Relaxed structures from a DFT study of these cases:
- N on O's site with added F near the interface of amorphous SiO2 on amorphous InGaZnO4 (model 2)
- N on O's site near the interface of amorphous SiO2 on amorphous InGaZnO4 (model 2)

They can include metastable forms and reference structures, such as a clean host or a free molecule. Learned potentials proposed many of the starting structures, and made any amorphous part.

A periodic cell (FGa20In20NO149Si35Zn20, charge +1, net moment 1 μB), relaxed in r2SCAN:
246
Lattice="11 0 0 0 11 0 0 0 26.7144" pbc="T T T"
In 10.987 9.018 0.033
In 8.432 5.808 0.1
Zn 9.03 1.147 0.227
O 7.001 1.466 0.155
O 3.522 9.018 0.157
Zn 10.744 3.499 0.583
O 7.25 3.971 0.556
O 6.728 6.914 0.749
Zn 5.894 0.182 0.949
O 6.783 9.486 0.895
O 9.738 10.524 0.984
Ga 2.544 10.486 1.091
Zn 2.656 7.532 1.226
O 9.721 7.774 1.253
Zn 2.374 2.513 1.695
O 3.958 6.214 1.677
O 4.23 0.033 1.772
O 9.571 2.404 1.805
O 1.427 9.15 1.803
O 1.049 4.053 1.98
O 1.624 0.82 2.144
O 9.106 5.311 2.098
In 8.48 9.2 2.238
Zn 10.714 6.553 2.329
Zn 10.571 0.684 2.427
In 7.896 3.423 2.569
In 5.722 6.64 2.575
O 1.485 6.808 2.947
O 3.514 3.279 2.984
In 2.831 5.205 3.15
O 6.609 1.971 3.329
O 7.473 7.623 3.449
Ga 4.562 10.238 3.434
O 8.937 10.769 3.536
O 6.757 5.051 3.628
Ga 1.622 8.572 3.62
In 0.027 3.559 3.708
O 3.529 8.731 3.694
Ga 8.5 5.971 3.82
O 6.356 10.153 3.76
Zn 4.832 2.358 3.992
Zn 1.915 0.806 4.227
O 0.162 1.611 4.244
Ga 7.362 0.636 4.389
O 9.146 4.045 4.388
O 4.436 6.225 4.405
O 10.064 6.745 4.417
O 3.849 0.602 4.46
O 0.915 9.993 4.608
O 1.534 4.589 5.042
Zn 10.091 0.082 5.131
Zn 6.882 8.661 5.11
Ga 5.738 5.121 5.305
Ga 3.715 7.691 5.427
O 1.783 7.766 5.546
O 8.613 1.301 5.626
O 4.588 3.603 5.591
In 0.294 6.251 6.033
O 5.008 8.986 5.966
Ga 2.767 3.555 6.072
O 6.66 6.74 6.107
O 6.146 0.942 6.195
O 8.281 9.535 6.16
O 2.356 1.75 6.29
In 9.026 3.191 6.382
O 7.062 4.218 6.38
Ga 1.094 9.474 6.446
In 4.278 0.058 6.474
O 10.968 10.953 6.919
O 9.579 5.256 7.041
O 3.964 6.639 7.01
Zn 6.11 2.683 7.19
Zn 7.804 0.33 7.253
Ga 7.779 5.798 7.25
O 2.675 9.893 7.27
Ga 0.866 1.464 7.414
O 10.85 2.983 7.447
Zn 5.548 7.701 7.475
O 10.908 8.382 7.543
Ga 9.068 8.831 7.622
O 2.785 4.041 7.841
O 7.976 2.193 8.1
O 1.083 6.1 8.121
Ga 2.947 5.849 8.279
O 8.411 7.291 8.368
O 4.415 0.638 8.562
Zn 10.863 4.557 8.61
Zn 3.282 2.447 8.835
O 8.312 10.07 8.832
O 5.389 3.08 8.94
O 6.954 5.404 8.948
O 5.411 8.717 9.023
O 1.616 1.362 9.113
Ga 0.709 7.834 9.189
In 3.578 9.743 9.151
O 2.533 7.872 9.605
Ga 8.52 2.631 9.775
O 4.038 5.752 9.797
Ga 8.481 6.039 9.828
Ga 5.537 4.656 9.865
O 9.303 4.333 10.022
O 10.55 6.591 10.123
Zn 9.696 10.617 10.093
O 9.921 1.505 10.159
In 6.949 8.991 10.333
In 5.29 1.42 10.359
O 0.124 9.279 10.411
Ga 0.65 1.989 10.527
O 3.694 2.715 10.796
O 0.989 3.781 10.917
O 3.39 10.604 11.03
O 7.291 2.146 11.116
Ga 3.678 7.095 11.129
O 7.968 7.21 11.151
O 5.972 10.678 11.298
N 10.545 6.503 11.482
O 6.012 4.825 11.647
O 8.547 9.873 11.608
Ga 2.721 3.937 11.672
O 5.33 7.908 11.814
In 1.532 10.092 11.758
O 0.838 1.062 12.104
Zn 10.605 4.616 12.099
O 3.056 5.69 12.255
O 2.74 8.291 12.311
In 9.639 8.279 12.325
In 7.435 0.445 12.574
Zn 6.915 3.452 12.641
In 4.393 9.712 12.706
In 6.727 6.465 12.757
O 2.64 3.392 13.433
Zn 1.58 7.192 13.377
O 0.371 8.913 13.505
O 6.134 1.978 13.569
O 10.246 3.36 13.619
O 8.091 4.76 13.558
F 0.55 5.646 13.61
O 8.313 7.549 13.832
O 2.426 10.522 13.782
O 8.935 0.676 13.872
In 0.973 2.107 13.879
O 5.658 10.573 14.105
In 3.411 5.102 14.302
O 5.283 6.277 14.36
Si 9.129 4.046 14.621
Si 1.19 9.891 14.586
Si 5.58 1.055 14.796
O 0.162 0.091 14.993
O 2.33 6.633 15.225
Si 9.519 10.99 15.172
O 4.104 1.508 15.271
O 8.216 3.002 15.45
Si 8.277 8.07 15.379
O 9.058 9.466 15.363
O 1.618 2.512 15.733
Si 5.368 7.248 15.689
O 4.176 8.351 15.691
O 9.847 4.926 15.796
O 6.707 8.113 15.756
O 1.598 9.059 15.896
O 6.555 1.131 16.097
Si 3.138 2.439 16.162
O 3.886 3.995 16.167
Si 2.685 7.897 16.184
O 9.162 0.781 16.522
Si 7.946 1.841 16.538
O 8.967 7.193 16.516
O 5.155 6.21 16.914
Si 9.431 5.776 17.122
Si 4.659 4.768 17.443
O 3.143 1.983 17.693
O 2.717 7.617 17.747
O 5.898 3.893 17.918
O 8.224 5.059 17.924
O 7.952 2.415 18.039
O 10.585 6.101 18.203
O 0.742 0.786 18.424
Si 7.391 3.831 18.558
O 3.622 4.925 18.644
Si 1.995 1.793 18.81
O 1.362 3.208 19.264
Si 2.616 7.959 19.324
O 9.878 9.773 19.268
Si 10.85 0.059 19.585
O 3.04 9.484 19.613
Si 10.874 6.551 19.747
O 1.123 7.571 19.771
O 2.878 1.128 19.995
O 7.401 3.861 20.164
Si 3.801 5.445 20.184
O 3.621 7.039 20.171
O 9.903 1.138 20.358
O 9.683 7.423 20.437
O 0.17 5.18 20.574
Si 9.28 8.987 20.608
Si 2.553 10.672 20.608
Si 1.265 3.984 20.686
O 5.28 5.21 20.701
O 0.955 10.546 20.668
O 7.683 9.05 20.952
O 2.692 4.667 21.051
Si 6.5 4.434 21.389
Si 9.371 0.589 21.8
O 0.97 2.844 21.792
O 9.803 9.977 21.841
O 7.749 0.539 21.887
O 3.166 10.623 22.071
Si 7.212 10.014 22.205
O 5.87 3.226 22.254
O 7.319 5.471 22.284
O 5.616 9.887 22.294
O 10.018 1.507 22.956
Si 4.414 10.634 23.067
Si 0.445 2.248 23.19
O 9.608 4.982 23.405
O 8.812 7.407 23.363
O 4.957 1.09 23.493
Si 8.255 5.884 23.534
Si 5.338 2.641 23.642
O 7.808 9.726 23.696
O 1.374 1.201 24.029
O 3.966 3.361 24.188
O 0.461 3.466 24.237
O 0.937 5.995 24.27
Si 8.856 8.678 24.367
O 3.897 9.904 24.401
Si 10.772 4.886 24.493
O 6.492 2.886 24.767
O 3.208 7.335 24.804
O 10.294 9.193 24.817
O 7.568 5.656 24.948
Si 2.048 6.359 25.388
Si 3.998 8.636 25.379
O 5.576 8.288 25.451
Si 1.212 1.246 25.653
Si 3.469 3.515 25.717
O 8.158 8.206 25.785
O 2.743 4.944 25.918
O 10.24 4.906 26.049
O 10.796 1.811 26.204
O 2.394 2.339 26.25
O 1.536 10.783 26.255
Si 6.383 2.934 26.384
Si 6.736 8.25 26.54
O 1.29 7.133 26.592
O 4.769 3.178 26.677

A periodic cell (FGa20In20NO149Si35Zn20, charge +3, net moment 1 μB), relaxed in r2SCAN:
246
Lattice="11 0 0 0 11 0 0 0 26.7144" pbc="T T T"
In 8.383 5.812 0.108
In 0.01 9.005 0.068
O 3.487 9.036 0.127
Zn 9.012 1.187 0.225
O 6.987 1.483 0.183
Zn 10.723 3.522 0.587
O 7.214 3.979 0.585
O 6.662 6.921 0.765
Zn 5.858 0.187 0.908
O 6.738 9.486 0.922
O 9.721 10.56 1.042
Ga 2.54 10.483 1.09
Zn 2.67 7.524 1.213
O 9.72 7.81 1.294
Zn 2.335 2.51 1.688
O 3.927 6.187 1.721
O 4.223 0.016 1.791
O 9.57 2.4 1.833
O 1.451 9.143 1.828
O 1.023 4.044 2.001
O 9.081 5.326 2.106
O 1.605 0.807 2.176
In 8.412 9.16 2.25
Zn 10.691 6.556 2.358
Zn 10.553 0.669 2.476
In 7.883 3.415 2.569
In 5.695 6.605 2.604
O 1.465 6.799 2.966
O 3.415 3.226 3.07
In 2.785 5.186 3.173
O 6.601 1.974 3.372
Ga 4.598 10.189 3.426
O 7.446 7.594 3.464
O 9.009 10.748 3.5
Ga 1.67 8.542 3.634
In 0.02 3.507 3.727
O 6.748 5.026 3.654
O 3.578 8.68 3.729
Ga 8.489 5.952 3.838
O 6.405 10.137 3.791
Zn 4.802 2.325 3.985
O 0.119 1.524 4.219
Zn 1.927 0.763 4.272
O 9.137 4.019 4.389
O 10.04 6.732 4.447
O 3.891 0.535 4.483
Ga 7.302 0.656 4.464
O 4.422 6.158 4.473
O 0.942 9.928 4.653
O 1.5 4.57 5.055
Zn 6.926 8.61 5.14
Zn 10.043 10.885 5.178
Ga 5.751 5.064 5.331
Ga 3.744 7.615 5.497
O 8.651 1.235 5.627
O 4.603 3.535 5.622
O 1.833 7.69 5.585
Ga 2.756 3.511 6.022
O 5.063 8.906 5.997
In 0.274 6.259 6.067
O 6.689 6.698 6.14
O 8.426 9.491 6.061
O 6.203 0.897 6.22
O 2.297 1.706 6.185
In 9.005 3.172 6.357
O 7.064 4.192 6.428
Ga 1.145 9.375 6.489
In 4.351 10.946 6.468
O 10.958 10.839 6.928
O 9.595 5.237 7.068
Zn 6.104 2.652 7.217
O 3.988 6.596 7.155
Zn 7.864 0.358 7.301
Ga 0.838 1.393 7.336
Ga 7.808 5.781 7.3
O 2.728 9.818 7.284
O 10.839 2.915 7.354
Zn 5.607 7.649 7.521
O 10.964 8.242 7.538
Ga 9.175 8.835 7.577
O 2.757 3.953 7.804
O 8.031 2.22 8.123
Ga 2.934 5.728 8.345
O 1.075 6.016 8.267
O 8.424 7.353 8.372
O 4.468 0.567 8.527
Zn 10.923 4.434 8.528
Zn 3.301 2.31 8.709
O 8.419 10.108 8.764
O 1.598 1.286 9.002
O 5.407 3.062 8.968
O 7.076 5.419 9.029
O 5.493 8.711 9.037
In 3.617 9.654 9.163
Ga 0.666 7.671 9.325
O 2.574 7.774 9.711
Ga 8.591 2.661 9.801
Ga 5.643 4.644 9.847
Ga 8.677 6.17 9.853
O 9.433 4.381 10.024
O 3.873 5.433 9.998
Zn 9.849 10.649 10.018
O 10.002 1.557 10.238
O 0.291 9.351 10.217
In 7.091 9.019 10.262
In 5.274 1.348 10.371
Ga 0.794 2.026 10.463
O 10.462 6.776 10.528
O 3.525 2.456 10.669
O 1.16 3.842 10.785
O 3.521 10.552 11.043
O 7.308 2.192 11.091
Ga 3.555 7.099 11.245
O 7.924 7.21 11.193
Ga 3.002 4.114 11.326
O 6.114 10.644 11.33
O 8.719 9.842 11.524
Zn 10.746 4.924 11.573
O 5.901 4.824 11.653
In 1.589 10.046 11.682
O 5.253 7.809 11.8
O 1.092 1.063 11.977
O 2.669 5.785 12.316
In 9.664 8.111 12.254
In 7.665 0.499 12.445
O 2.771 8.389 12.462
Zn 6.646 3.42 12.675
In 4.537 9.645 12.695
In 6.655 6.475 12.773
O 3.58 3.417 12.991
F 10.821 6.393 13.072
O 0.347 9.076 13.327
Zn 1.573 7.224 13.449
In 2.301 1.81 13.455
O 6.196 1.812 13.523
N 10.218 3.822 13.456
O 7.801 4.787 13.625
O 10.891 2.86 13.747
O 8.299 7.524 13.822
O 9.012 0.859 13.851
O 2.378 10.698 13.854
In 3.398 5.007 14.277
O 5.536 10.489 14.256
O 5.199 6.249 14.371
Si 1.099 9.951 14.545
Si 8.888 4.285 14.703
Si 5.6 1.003 14.806
O 0.126 0.06 15.148
O 2.036 3.123 15.084
Si 9.504 0.08 15.152
O 4.099 1.578 15.188
O 2.184 6.479 15.197
O 8.893 9.588 15.189
Si 8.184 8.167 15.323
O 8.24 3.069 15.496
O 6.595 8.177 15.618
Si 5.306 7.246 15.68
O 4.037 8.246 15.675
O 1.498 8.919 15.707
O 9.696 5.189 15.766
O 6.501 1.246 16.135
Si 3.216 2.645 16.063
Si 2.551 7.783 16.143
O 4.107 4.044 16.216
O 9.08 0.799 16.524
Si 7.923 1.902 16.587
O 8.829 7.399 16.58
O 5.249 6.281 16.979
Si 9.34 5.989 17.17
O 2.727 2.022 17.413
Si 4.757 4.845 17.519
O 2.541 7.577 17.718
O 5.945 3.947 18.049
O 8.218 5.16 17.976
O 7.999 2.499 18.075
O 10.541 6.266 18.202
O 0.536 0.837 18.394
Si 7.447 3.903 18.645
O 3.625 4.938 18.635
Si 1.805 1.824 18.717
O 1.266 3.246 19.246
Si 2.555 7.964 19.3
O 9.791 9.785 19.315
O 2.979 9.495 19.547
Si 10.739 0.089 19.605
O 2.825 1.137 19.765
Si 10.828 6.605 19.784
O 1.093 7.596 19.852
O 3.609 7.063 20.109
O 7.452 3.934 20.247
Si 3.769 5.467 20.18
O 9.809 1.161 20.403
O 9.639 7.447 20.503
Si 2.517 10.727 20.501
O 0.092 5.196 20.553
O 0.919 10.621 20.629
Si 1.2 4.012 20.675
O 5.238 5.208 20.72
Si 9.228 9.007 20.669
O 2.627 4.708 21.019
O 7.638 9.058 21.023
Si 6.476 4.479 21.432
O 0.934 2.869 21.791
Si 9.316 0.61 21.855
O 9.773 10.003 21.891
O 7.696 0.552 21.967
O 3.169 10.767 21.953
O 5.861 3.251 22.284
O 7.25 5.549 22.33
O 5.561 9.893 22.32
Si 7.155 10.026 22.261
O 9.986 1.533 22.994
Si 4.347 10.673 23.03
Si 0.418 2.27 23.194
O 9.552 4.987 23.43
O 8.825 7.426 23.434
O 4.917 1.101 23.526
Si 8.217 5.915 23.565
Si 5.312 2.651 23.658
O 7.745 9.729 23.756
O 1.35 1.221 24.04
O 3.941 3.376 24.21
O 0.436 3.485 24.25
O 0.89 6.014 24.289
O 3.775 9.892 24.322
Si 8.809 8.706 24.422
Si 10.729 4.897 24.504
O 6.461 2.893 24.792
O 3.188 7.321 24.811
O 10.226 9.278 24.904
O 7.513 5.68 24.974
Si 3.951 8.658 25.335
Si 2.018 6.358 25.391
O 5.542 8.356 25.439
Si 1.178 1.255 25.658
Si 3.439 3.522 25.733
O 8.123 8.207 25.84
O 2.701 4.945 25.942
O 10.201 4.919 26.066
O 10.765 1.823 26.221
O 2.364 2.34 26.277
O 1.49 10.794 26.285
Si 6.349 2.945 26.403
Si 6.677 8.256 26.55
O 1.276 7.143 26.607
O 4.733 3.18 26.708

A periodic cell (FGa20In20NO149Si35Zn20, charge +3, net moment 1 μB), relaxed in r2SCAN:
246
Lattice="11 0 0 0 11 0 0 0 26.7144" pbc="T T T"
O 4.713 3.202 0.004
In 10.957 9.033 0.006
In 8.389 5.88 0.112
O 3.448 9.08 0.055
Zn 9.001 1.179 0.228
O 6.975 1.519 0.203
Zn 10.716 3.547 0.589
O 7.197 4.022 0.586
O 6.609 6.946 0.72
Zn 5.839 0.206 0.889
O 6.714 9.508 0.899
O 9.703 10.541 0.97
Ga 2.511 10.504 1.067
Zn 2.658 7.568 1.173
O 9.682 7.784 1.225
Zn 2.357 2.526 1.711
O 3.895 6.244 1.727
O 4.2 0.029 1.763
O 1.448 9.142 1.809
O 9.581 2.434 1.86
O 1.032 4.069 2.003
O 9.069 5.347 2.101
O 1.596 0.825 2.153
In 8.439 9.216 2.194
Zn 10.686 6.594 2.323
Zn 10.555 0.678 2.416
In 7.872 3.457 2.558
In 5.679 6.66 2.583
O 1.426 6.812 3.025
O 3.445 3.27 3.075
In 2.772 5.213 3.172
O 6.609 2.013 3.38
O 7.425 7.649 3.426
Ga 4.56 10.24 3.415
O 8.944 10.763 3.523
Ga 1.668 8.576 3.612
In 10.99 3.506 3.696
O 6.732 5.077 3.651
O 3.565 8.717 3.732
Ga 8.465 6.011 3.808
O 6.345 10.177 3.799
Zn 4.821 2.365 4.016
Zn 1.922 0.785 4.2
Ga 7.393 0.641 4.349
O 0.168 1.581 4.303
O 9.134 4.077 4.39
O 9.993 6.828 4.418
O 3.851 0.592 4.466
O 4.413 6.204 4.477
O 0.956 9.957 4.644
Zn 10.089 0.031 5.132
O 1.502 4.588 5.089
Zn 6.896 8.673 5.103
Ga 5.744 5.122 5.328
Ga 3.741 7.657 5.498
O 8.605 1.282 5.633
O 1.84 7.727 5.619
O 4.6 3.594 5.657
In 0.279 6.301 5.954
O 5.02 8.963 6.019
Ga 2.762 3.552 6.082
O 6.696 6.762 6.137
O 8.297 9.549 6.144
O 6.134 0.963 6.284
O 2.402 1.732 6.333
In 8.968 3.197 6.333
O 7.054 4.251 6.44
In 4.283 0.031 6.468
Ga 1.138 9.428 6.475
O 10.961 10.881 6.941
O 9.612 5.311 7.016
Zn 6.069 2.708 7.203
O 4.017 6.62 7.175
Zn 7.806 0.374 7.254
O 10.808 2.92 7.332
Ga 7.828 5.845 7.27
O 2.702 9.865 7.329
Ga 0.854 1.424 7.351
Zn 5.617 7.731 7.503
O 10.948 8.278 7.506
Ga 9.169 8.889 7.566
O 2.744 4 7.881
O 8.019 2.278 8.154
O 1.086 6.065 8.328
Zn 10.924 4.497 8.365
Ga 2.949 5.787 8.371
O 8.423 7.415 8.421
O 4.439 0.573 8.588
Zn 3.299 2.321 8.776
O 8.463 10.174 8.791
O 5.321 3.078 8.989
O 7.17 5.389 9.004
O 1.567 1.416 9.062
O 5.529 8.71 9.085
Ga 0.717 7.781 9.248
In 3.644 9.648 9.172
O 2.64 7.74 9.689
Ga 8.612 2.733 9.808
Ga 5.726 4.659 9.81
Ga 8.709 6.196 9.856
O 9.555 4.454 10.01
O 3.94 5.413 10.041
Zn 9.937 10.69 9.971
O 0.471 9.5 10.078
In 7.203 9.032 10.215
In 5.394 1.298 10.314
O 9.972 1.605 10.37
Ga 0.757 2.077 10.544
O 10.519 6.955 10.51
O 3.6 2.334 10.921
O 1.316 3.816 10.993
O 7.295 2.189 11.072
O 3.573 10.546 11.086
Zn 0.129 5.245 11.21
Ga 3.583 7.089 11.248
O 7.985 7.222 11.231
Ga 3.191 4.139 11.357
O 6.208 10.599 11.354
O 8.848 9.852 11.527
O 6.143 4.83 11.574
In 1.619 10.072 11.701
O 5.278 7.733 11.822
O 1.146 1.111 12.039
O 2.692 5.763 12.335
In 9.672 8.109 12.338
In 7.789 0.547 12.38
O 2.779 8.366 12.437
In 4.613 9.575 12.658
Zn 6.246 3.372 12.77
In 6.713 6.437 12.784
O 4.127 3.58 12.994
F 10.868 6.283 12.996
In 2.823 1.768 13.076
O 0.389 9.066 13.355
Zn 1.574 7.248 13.463
O 6.278 1.675 13.595
N 10.167 3.558 13.833
O 7.697 4.675 13.775
O 2.428 10.71 13.815
O 9.016 0.792 13.931
O 8.342 7.432 13.894
O 10.777 2.615 14.002
In 3.449 5.062 14.275
O 5.479 10.356 14.312
O 5.246 6.282 14.384
Si 1.165 9.992 14.55
O 2.174 3.133 14.679
Si 5.614 0.857 14.845
Si 8.652 4.197 14.936
O 4.119 1.533 15.124
O 0.144 0.033 15.197
O 2.192 6.498 15.196
O 8.973 9.483 15.243
Si 9.527 10.997 15.216
Si 8.22 8.085 15.394
O 8.057 2.954 15.685
Si 5.349 7.214 15.735
O 6.64 8.146 15.703
O 1.582 8.96 15.708
O 4.082 8.205 15.786
Si 3.145 2.625 15.873
O 9.627 5.056 15.869
O 6.442 1.028 16.232
O 4.048 3.993 16.189
Si 2.568 7.781 16.174
O 9.052 0.695 16.586
Si 7.83 1.714 16.725
O 8.828 7.29 16.654
O 5.293 6.171 16.975
O 2.405 2.07 17.137
Si 9.307 5.889 17.282
Si 4.739 4.751 17.503
O 2.472 7.534 17.738
O 5.911 3.822 18.031
O 8.192 5.014 18.043
O 7.908 2.318 18.206
O 0.423 0.82 18.327
O 10.521 6.174 18.28
Si 1.701 1.808 18.569
O 3.608 4.88 18.611
Si 7.386 3.767 18.704
O 1.221 3.209 19.209
Si 2.529 7.922 19.322
O 9.787 9.743 19.312
O 2.822 1.084 19.484
Si 10.704 0.073 19.584
O 2.977 9.447 19.552
Si 10.817 6.555 19.856
O 1.077 7.555 19.9
O 3.593 7.005 20.095
Si 3.754 5.409 20.159
O 7.399 3.833 20.297
O 9.779 1.143 20.384
Si 2.532 10.763 20.395
O 9.622 7.416 20.533
O 0.087 5.142 20.609
O 0.937 10.667 20.569
Si 1.188 3.944 20.662
O 5.225 5.156 20.691
Si 9.218 8.984 20.677
O 2.62 4.635 20.989
O 7.626 9.052 21.005
Si 6.424 4.42 21.463
Si 9.297 0.599 21.842
O 0.942 2.786 21.76
O 3.219 10.938 21.824
O 7.677 0.547 21.93
O 9.776 9.997 21.872
Si 7.127 10.026 22.235
O 5.78 3.2 22.295
O 5.533 9.906 22.266
O 7.195 5.491 22.352
O 9.965 1.523 22.978
Si 4.315 10.688 22.973
Si 0.402 2.251 23.183
O 9.526 5.002 23.418
O 8.73 7.424 23.382
O 4.905 1.061 23.592
Si 8.175 5.903 23.568
Si 5.272 2.623 23.694
O 7.725 9.744 23.723
O 1.329 1.219 24.045
O 3.9 3.353 24.224
O 0.414 3.494 24.198
O 3.673 9.831 24.179
O 0.875 6.012 24.276
Si 8.78 8.697 24.38
Si 10.708 4.901 24.488
O 6.432 2.905 24.803
O 3.184 7.295 24.802
O 10.223 9.211 24.815
O 7.501 5.679 24.989
Si 3.912 8.671 25.273
Si 1.995 6.357 25.387
O 5.514 8.428 25.393
Si 1.15 1.272 25.663
Si 3.412 3.524 25.749
O 8.085 8.228 25.803
O 2.669 4.943 25.947
O 10.186 4.923 26.05
O 10.74 1.859 26.21
O 2.344 2.341 26.286
O 1.446 10.805 26.272
Si 6.335 2.977 26.418
Si 6.64 8.29 26.517
O 1.255 7.154 26.593

A periodic cell (FGa20In20NO149Si35Zn20, charge +4, net moment 2 μB), relaxed in r2SCAN:
246
Lattice="11 0 0 0 11 0 0 0 26.7144" pbc="T T T"
O 4.696 3.198 0.018
In 10.996 9.033 0.047
In 8.349 5.833 0.082
O 3.455 9.088 0.067
Zn 8.987 1.228 0.224
O 6.965 1.514 0.207
Zn 10.71 3.559 0.584
O 7.18 4.011 0.593
O 6.61 6.937 0.733
Zn 5.826 0.194 0.865
O 6.716 9.504 0.904
O 9.707 10.6 1.036
Ga 2.522 10.51 1.075
Zn 2.671 7.567 1.177
O 9.709 7.859 1.283
Zn 2.325 2.533 1.697
O 3.898 6.226 1.719
O 4.204 0.04 1.778
O 9.566 2.437 1.845
O 1.462 9.154 1.821
O 1.017 4.076 2.001
O 9.065 5.37 2.082
O 1.586 0.827 2.175
In 8.396 9.204 2.23
Zn 10.684 6.601 2.328
Zn 10.538 0.7 2.476
In 7.871 3.456 2.563
In 5.675 6.642 2.587
O 1.436 6.821 3.006
O 3.385 3.249 3.102
In 2.766 5.216 3.164
O 6.599 2.03 3.403
O 7.42 7.64 3.439
Ga 4.591 10.228 3.416
O 8.992 10.785 3.499
O 6.74 5.071 3.648
Ga 1.681 8.576 3.621
In 0.011 3.531 3.72
O 3.588 8.71 3.726
Ga 8.472 6.006 3.805
O 6.395 10.18 3.792
Zn 4.796 2.366 3.995
O 0.117 1.552 4.224
Zn 1.929 0.801 4.26
Ga 7.314 0.687 4.449
O 9.135 4.068 4.377
O 10.008 6.807 4.419
O 3.885 0.571 4.48
O 4.418 6.186 4.47
O 0.956 9.961 4.649
O 1.495 4.598 5.079
Zn 6.924 8.655 5.122
Zn 10.051 10.934 5.178
Ga 5.75 5.109 5.325
Ga 3.759 7.645 5.491
O 8.64 1.269 5.635
O 1.858 7.731 5.599
O 4.606 3.574 5.651
In 0.285 6.314 5.982
O 5.057 8.946 6.006
Ga 2.76 3.55 6.059
O 6.704 6.755 6.134
O 8.412 9.536 6.063
O 6.191 0.938 6.248
O 2.324 1.738 6.214
In 8.977 3.208 6.329
O 7.059 4.243 6.43
Ga 1.162 9.426 6.476
In 4.338 10.988 6.467
O 10.977 10.88 6.942
O 9.612 5.306 7.013
Zn 6.071 2.706 7.195
O 4.025 6.605 7.157
Zn 7.862 0.412 7.302
Ga 0.857 1.434 7.346
O 10.815 2.929 7.314
Ga 7.832 5.839 7.271
O 2.731 9.858 7.313
Zn 5.618 7.702 7.513
O 10.97 8.272 7.492
Ga 9.188 8.877 7.554
O 2.758 3.984 7.855
O 8.028 2.289 8.143
O 1.093 6.057 8.289
Zn 10.919 4.493 8.378
Ga 2.957 5.774 8.362
O 8.429 7.416 8.405
O 4.466 0.577 8.556
Zn 3.329 2.339 8.792
O 8.47 10.165 8.759
O 1.604 1.418 9.031
O 5.343 3.072 8.978
O 7.17 5.399 9
O 5.541 8.733 9.057
Ga 0.732 7.773 9.245
In 3.647 9.652 9.173
O 2.652 7.724 9.666
Ga 8.623 2.727 9.811
Ga 5.735 4.652 9.812
Ga 8.719 6.197 9.852
O 9.557 4.449 10.002
O 3.947 5.403 10.024
Zn 9.942 10.677 9.968
O 0.491 9.502 10.056
In 7.198 9.022 10.219
In 5.401 1.291 10.317
O 10.002 1.598 10.312
Ga 0.782 2.075 10.516
O 10.525 6.949 10.489
O 3.614 2.34 10.898
O 1.325 3.822 10.945
O 7.311 2.168 11.057
O 3.576 10.548 11.072
Zn 0.14 5.245 11.217
Ga 3.586 7.082 11.24
O 7.99 7.217 11.225
O 6.206 10.59 11.348
Ga 3.194 4.136 11.353
O 8.848 9.848 11.505
O 6.144 4.818 11.575
In 1.619 10.075 11.698
O 5.283 7.733 11.798
O 1.159 1.121 12.018
O 2.691 5.759 12.322
In 9.667 8.11 12.346
In 7.775 0.535 12.39
O 2.779 8.364 12.418
In 4.607 9.567 12.655
Zn 6.236 3.379 12.797
In 6.709 6.432 12.784
O 4.111 3.572 12.991
F 10.872 6.285 12.98
In 2.813 1.77 13.096
O 0.387 9.066 13.339
Zn 1.578 7.254 13.463
O 6.262 1.67 13.586
N 10.156 3.562 13.834
O 7.68 4.669 13.784
O 2.417 10.706 13.802
O 9.016 0.788 13.922
O 8.341 7.42 13.887
O 10.766 2.619 14.001
In 3.437 5.056 14.28
O 5.471 10.355 14.303
O 5.231 6.282 14.367
Si 1.157 9.99 14.546
O 2.164 3.134 14.687
Si 5.601 0.855 14.844
Si 8.641 4.194 14.944
O 4.104 1.531 15.12
O 0.138 0.031 15.191
O 2.183 6.496 15.189
O 8.973 9.473 15.218
Si 9.519 10.991 15.212
Si 8.215 8.079 15.388
O 8.055 2.942 15.683
Si 5.342 7.209 15.725
O 6.632 8.143 15.679
O 1.574 8.954 15.695
O 4.075 8.199 15.779
Si 3.135 2.623 15.883
O 9.617 5.058 15.87
O 6.43 1.027 16.228
O 4.042 3.989 16.189
Si 2.562 7.778 16.173
O 9.035 0.678 16.582
Si 7.82 1.706 16.727
O 8.815 7.291 16.653
O 5.297 6.163 16.96
O 2.395 2.063 17.143
Si 9.295 5.891 17.287
Si 4.737 4.75 17.502
O 2.463 7.536 17.735
O 5.902 3.814 18.033
O 8.178 5.01 18.037
O 7.901 2.312 18.206
O 0.408 0.825 18.34
O 10.501 6.178 18.291
Si 1.689 1.81 18.578
O 3.605 4.892 18.607
Si 7.378 3.761 18.703
O 1.215 3.215 19.212
Si 2.518 7.929 19.32
O 9.775 9.745 19.336
O 2.81 1.089 19.496
O 2.964 9.454 19.547
Si 10.692 0.077 19.599
Si 10.81 6.56 19.864
O 1.065 7.565 19.896
O 3.58 7.013 20.097
Si 3.752 5.42 20.155
O 7.396 3.834 20.296
O 9.766 1.142 20.404
Si 2.521 10.764 20.398
O 0.091 5.149 20.618
O 9.62 7.415 20.558
O 0.925 10.669 20.582
Si 1.191 3.951 20.664
O 5.228 5.177 20.681
Si 9.216 8.983 20.701
O 2.627 4.635 20.989
O 7.624 9.046 21.037
Si 6.429 4.449 21.453
O 0.945 2.794 21.767
O 3.206 10.928 21.831
Si 9.294 0.599 21.864
O 9.771 9.995 21.903
O 7.676 0.545 21.971
O 5.786 3.245 22.31
O 7.216 5.534 22.319
O 5.527 9.906 22.285
Si 7.12 10.024 22.257
O 9.968 1.527 22.996
Si 4.307 10.698 22.975
Si 0.406 2.256 23.185
O 9.524 4.992 23.415
O 8.789 7.427 23.424
O 4.893 1.081 23.576
Si 8.185 5.913 23.55
Si 5.263 2.64 23.689
O 7.702 9.725 23.755
O 1.33 1.221 24.053
O 3.891 3.364 24.232
O 0.423 3.497 24.21
O 3.678 9.853 24.201
O 0.864 6.025 24.286
Si 8.773 8.706 24.412
Si 10.706 4.902 24.484
O 6.418 2.905 24.812
O 3.177 7.307 24.816
O 10.189 9.286 24.891
O 7.475 5.678 24.956
Si 3.914 8.681 25.279
Si 1.99 6.364 25.392
O 5.514 8.423 25.406
Si 1.14 1.274 25.666
Si 3.4 3.53 25.753
O 8.093 8.2 25.83
O 2.657 4.949 25.959
O 10.171 4.928 26.046
O 10.73 1.861 26.214
O 2.33 2.345 26.299
O 1.435 10.811 26.296
Si 6.313 2.97 26.421
Si 6.639 8.277 26.526
O 1.253 7.163 26.605
